Relaxed surfaces of Tm2BeO4 (Pnma)

Miller indices refer to the conventional cell with roughly a = 10.3 Å, b = 3.5 Å, c = 9.8 Å. A slab's termination, or an adsorbate's site, needn't be the most stable one. Unless it was free, the lattice is the bulk crystal's, which may come from another functional.

A (210) slab (16 Be, 64 O and 32 Tm atoms), relaxed in r2SCAN with the first 56 atoms held:
112
Lattice="9.8134 0 0 0 12.3255 0 0 0 25.6085" pbc="T T F"
O 2.508 2.747 10.508
O 2.398 8.91 10.508
O 9.626 2.973 10.66
O 5.094 9.136 10.66
O 1.117 0.029 10.753
O 3.79 6.192 10.753
O 6.373 0.252 10.904
O 8.347 6.415 10.904
Be 1.224 3.459 10.989
Be 3.682 9.622 10.989
Tm 3.144 0.676 11.19
Tm 1.763 6.838 11.19
Tm 8.941 0.872 11.322
Tm 5.779 7.035 11.322
Tm 4.034 4.111 11.428
Tm 0.873 10.273 11.428
Tm 8.051 4.307 11.561
Tm 6.67 10.47 11.561
Be 6.131 1.523 11.762
O 1.466 4.73 11.847
Be 8.589 7.686 11.762
O 3.44 10.893 11.847
O 6.024 4.954 11.998
O 8.696 11.116 11.998
O 4.719 2.01 12.09
O 0.187 8.172 12.09
O 7.415 2.235 12.243
O 7.305 8.398 12.243
O 2.508 0.818 13.366
O 2.398 6.981 13.366
O 9.626 1.043 13.518
O 5.094 7.206 13.518
O 3.79 4.262 13.611
O 1.117 10.425 13.611
Be 1.224 1.53 13.847
O 8.347 4.485 13.762
Be 3.682 7.692 13.847
O 6.373 10.648 13.762
Tm 1.763 4.909 14.048
Tm 3.144 11.072 14.048
Tm 5.779 5.105 14.18
Tm 8.941 11.268 14.18
Tm 4.034 2.181 14.286
Tm 0.873 8.344 14.286
Tm 8.051 2.378 14.419
Tm 6.67 8.54 14.419
Be 8.589 5.757 14.62
Be 6.131 11.92 14.62
O 1.466 2.801 14.705
O 3.44 8.964 14.705
O 4.719 0.08 14.948
O 6.024 3.024 14.856
O 0.187 6.243 14.948
O 8.696 9.187 14.856
O 7.415 0.306 15.101
O 7.305 6.469 15.101
O 2.495 4.683 7.785
O 2.411 10.846 7.785
O 1.033 1.919 7.906
O 9.559 4.887 7.946
O 3.874 8.081 7.906
O 5.161 11.05 7.946
O 6.69 2.194 8.145
Be 1.174 5.395 8.131
O 8.03 8.356 8.145
Be 3.733 11.558 8.131
Tm 2.958 2.686 8.4
Tm 1.949 8.849 8.4
Tm 8.914 2.831 8.501
Tm 5.806 8.994 8.501
Tm 3.962 6.064 8.625
Tm 0.944 12.227 8.625
Tm 6.606 0.13 8.794
Tm 8.114 6.293 8.794
Be 6.189 3.435 8.916
Be 8.532 9.598 8.916
O 3.469 0.564 8.982
O 1.437 6.727 8.982
O 8.719 0.633 9.122
O 6.002 6.795 9.122
O 4.734 3.874 9.215
O 0.173 10.037 9.215
O 7.409 4.229 9.466
O 7.311 10.392 9.466
O 2.404 4.987 16.143
O 2.503 11.149 16.143
O 5.08 5.342 16.393
O 9.64 11.504 16.393
O 3.812 2.42 16.486
O 1.095 8.583 16.486
O 8.376 2.489 16.627
O 6.344 8.652 16.627
Be 3.625 5.781 16.692
Be 1.282 11.943 16.692
Tm 1.699 2.923 16.814
Tm 3.208 9.086 16.814
Tm 5.851 3.152 16.983
Tm 8.869 9.315 16.983
Tm 4.008 0.222 17.108
Tm 0.899 6.385 17.108
Tm 7.865 0.367 17.208
Tm 6.856 6.53 17.208
O 1.783 0.859 17.464
Be 8.639 3.82 17.478
O 3.123 7.022 17.464
Be 6.081 9.983 17.478
O 5.939 1.134 17.703
O 0.255 4.329 17.662
O 8.781 7.297 17.703
O 4.652 10.491 17.662
O 7.318 4.533 17.824
O 7.402 10.696 17.824

A (101) slab (8 Be, 32 O and 16 Tm atoms), relaxed in r2SCAN:
56
Lattice="3.4482 0 0 0 14.1655 0 0 0 29.1548" pbc="T T F"
O 0.862 2.772 7.5
Tm 2.586 1.506 8.191
Be 0.862 3.992 8.287
O 2.586 8.52 8.523
O 0.862 0.394 8.982
O 0.862 5.089 9.227
O 0.862 11.794 9.222
Tm 0.862 7.56 9.378
Tm 2.586 10.437 9.636
Be 0.862 13.179 9.804
O 2.586 2.518 9.971
O 0.862 9.314 10.538
O 2.586 6.814 10.799
Tm 2.586 4.66 10.857
Tm 0.862 1.612 11.177
O 0.862 13.549 11.334
O 0.862 3.768 11.844
O 2.586 11.104 11.877
Be 2.586 7.085 12.319
O 2.586 1.196 12.547
Tm 0.862 9.943 12.551
Tm 2.586 13.073 12.751
O 2.586 8.437 13.036
O 2.586 5.741 13.128
Tm 0.862 4.57 13.901
Be 2.586 1.682 14.006
O 0.862 12.373 13.997
O 2.586 3.179 14.343
O 0.862 9.85 14.812
Be 0.862 11.347 15.149
O 2.586 0.656 15.157
Tm 2.586 8.458 15.254
O 0.862 7.287 16.026
O 0.862 4.592 16.118
Tm 0.862 14.121 16.404
Tm 2.586 3.086 16.604
O 0.862 11.832 16.607
Be 0.862 5.944 16.836
O 0.862 1.925 17.277
O 2.586 9.261 17.311
O 2.586 13.645 17.821
Tm 2.586 11.416 17.978
Tm 0.862 8.368 18.298
O 0.862 6.214 18.355
O 2.586 3.715 18.616
O 0.862 10.511 19.183
Be 2.586 14.015 19.35
Tm 0.862 2.591 19.518
Tm 2.586 5.469 19.777
O 2.586 1.234 19.933
O 2.586 7.939 19.928
O 2.586 12.634 20.172
O 0.862 4.508 20.632
Be 2.586 9.037 20.867
Tm 0.862 11.523 20.964
O 2.586 10.256 21.655

A (110) slab (16 Be, 64 O and 32 Tm atoms), relaxed in r2SCAN:
112
Lattice="9.8134 0 0 0 10.7818 0 0 0 28.2631" pbc="T T F"
O 3.892 10.696 7.652
O 7.986 10.778 7.73
Tm 1.9 0.574 8.147
Tm 5.912 0.674 8.135
Be 8.507 1.417 8.176
O 2.537 7.307 8.386
O 0.162 1.748 8.485
O 7.283 2.287 8.534
O 9.58 7.56 8.519
Be 1.203 8.038 8.544
Tm 3.924 8.861 8.969
Tm 8.186 9.111 9.075
O 1.496 9.547 9.064
O 1.043 4.773 9.309
O 6.006 9.704 9.311
O 6.686 5.134 9.443
Tm 2.936 5.6 9.628
Tm 8.903 5.745 9.621
Be 6.22 6.509 9.885
O 2.428 1.346 10.013
O 5.081 1.579 10.018
O 4.753 6.986 10.025
Be 3.702 2.209 10.241
Tm 0.764 2.908 10.335
O 7.445 7.398 10.25
Tm 6.682 3.219 10.364
O 3.536 3.691 10.652
O 8.69 3.821 10.789
O 3.64 9.475 10.983
O 8.792 9.801 10.996
Tm 1.523 10.209 11.268
Tm 5.6 10.588 11.33
Be 8.642 0.5 11.486
O 2.492 6.302 11.63
O 9.597 6.365 11.643
O 0.196 1.131 11.727
O 7.29 1.162 11.749
Be 1.143 7.01 11.933
Tm 4.241 7.66 12.129
Tm 8.195 8.002 12.251
O 6.118 8.777 12.429
O 1.105 3.655 12.478
O 1.092 8.442 12.517
O 6.5 3.881 12.607
Tm 3.108 4.361 12.772
Tm 8.9 4.551 12.833
Be 6.183 5.308 13.119
O 2.365 0.171 13.203
O 4.754 5.829 13.312
O 5.057 0.507 13.359
O 7.438 6.173 13.418
Be 3.629 1.012 13.483
Tm 0.935 1.833 13.706
Tm 6.714 2.019 13.76
O 3.31 2.474 13.883
O 8.73 2.768 14.132
O 3.823 8.442 14.131
O 8.216 8.736 14.38
Tm 1.807 9.191 14.503
Tm 5.842 9.377 14.557
O 2.531 5.037 14.845
Be 8.536 10.198 14.78
O 0.15 10.703 14.904
O 9.66 5.381 14.951
O 7.272 0.257 15.061
Be 1.276 5.902 15.144
Tm 3.994 6.659 15.43
Tm 8.014 6.849 15.491
O 5.999 2.768 15.746
O 1.594 7.329 15.656
O 1.212 2.433 15.834
O 6.011 7.555 15.785
Tm 3.288 3.208 16.013
Tm 9.148 3.55 16.134
Be 6.05 4.2 16.33
O 2.383 10.047 16.514
O 5.103 10.079 16.536
O 4.69 4.845 16.62
O 7.398 4.908 16.633
Be 3.736 10.71 16.777
Tm 0.693 0.622 16.933
Tm 6.43 1.001 16.995
O 3.886 1.409 17.267
O 8.546 1.735 17.28
O 3.784 7.389 17.474
O 8.442 7.519 17.611
Tm 1.775 7.991 17.899
Tm 5.67 8.302 17.928
O 2.538 3.812 18.013
Be 8.609 9.001 18.022
O 9.66 4.224 18.239
O 0.174 9.631 18.245
O 7.335 9.864 18.25
Be 1.313 4.701 18.379
Tm 3.996 5.465 18.642
Tm 7.843 5.61 18.635
O 1.779 6.076 18.82
O 1.099 1.506 18.952
O 5.95 6.437 18.954
O 6.402 1.663 19.199
Tm 3.279 2.099 19.188
Tm 8.831 2.349 19.294
Be 6.109 3.172 19.719
O 4.674 3.65 19.745
O 2.376 8.923 19.729
O 5.069 9.462 19.778
O 7.443 3.903 19.877
Be 3.6 9.793 20.087
Tm 1.006 10.536 20.128
Tm 6.807 10.636 20.116
O 3.079 0.432 20.533
O 8.799 0.514 20.612

A (010) slab (12 Be, 48 O and 24 Tm atoms), relaxed in r2SCAN:
84
Lattice="9.8134 0 0 0 10.2155 0 0 0 25.6447" pbc="T T F"
Be 8.573 1.947 7.626
O 3.898 0.21 7.683
O 0.247 2.394 7.748
O 7.271 2.823 7.658
O 8.096 0.448 7.762
Tm 1.834 0.952 7.895
Tm 5.943 1.12 7.876
O 1.115 9.886 9.343
O 5.091 2.542 9.376
Be 3.643 3.108 9.406
Tm 0.895 3.886 9.362
Tm 6.88 4.02 9.379
O 3.159 4.54 9.398
O 8.783 4.816 9.358
O 9.559 7.721 9.429
Be 1.139 8.288 9.364
O 2.415 2.135 9.47
O 2.496 7.631 9.483
Tm 4.079 9.065 9.458
Tm 8.329 9.449 9.529
O 6.117 10.028 9.527
Tm 3.073 6.077 10.91
Tm 8.917 6.287 10.931
O 6.493 5.559 10.98
O 3.684 0.132 11.064
O 0.226 2.659 11.08
O 7.327 2.703 11.073
O 1.068 5.322 11.07
Be 6.182 7.101 11.073
O 4.756 7.646 11.064
O 7.437 8.006 11.141
Tm 1.588 0.896 11.231
Tm 5.605 1.239 11.2
Be 8.681 1.971 11.153
O 8.77 0.425 11.29
O 3.299 4.638 12.709
O 2.362 2.239 12.824
O 5.062 2.617 12.802
Be 3.624 3.129 12.793
Tm 0.944 3.966 12.778
Tm 6.699 4.165 12.773
O 8.707 4.981 12.83
O 2.545 7.347 12.82
O 9.658 7.725 12.843
O 6.013 10.089 12.815
Be 1.282 8.237 12.852
Tm 3.963 9.074 12.867
Tm 8.021 9.273 12.871
O 1.608 9.746 12.935
O 5.95 5.533 14.355
Tm 3.318 6.004 14.413
Tm 9.115 6.347 14.444
O 7.284 2.898 14.504
Be 6.039 7.079 14.492
O 3.839 0.214 14.574
Be 8.538 1.994 14.571
O 0.15 2.539 14.581
O 1.223 5.24 14.581
O 4.68 7.767 14.564
O 7.393 7.81 14.571
O 8.227 0.451 14.665
Tm 1.833 0.969 14.735
Tm 5.803 1.179 14.714
Tm 6.391 4.341 16.116
O 8.603 4.92 16.118
O 2.411 2.524 16.162
O 5.161 2.613 16.216
Tm 0.828 3.957 16.186
O 2.492 7.242 16.175
Be 1.264 8.216 16.239
O 1.748 9.648 16.247
Be 3.768 3.181 16.281
O 3.792 4.778 16.301
O 9.629 7.65 16.269
Tm 4.012 8.994 16.283
Tm 7.84 9.128 16.266
O 5.938 9.924 16.287
Tm 3.073 6.059 17.75
Tm 8.777 6.228 17.769
O 6.624 5.555 17.883
O 4.659 7.502 17.896
O 1.009 5.318 17.962
Be 6.147 7.055 18.019
O 7.449 7.931 17.987
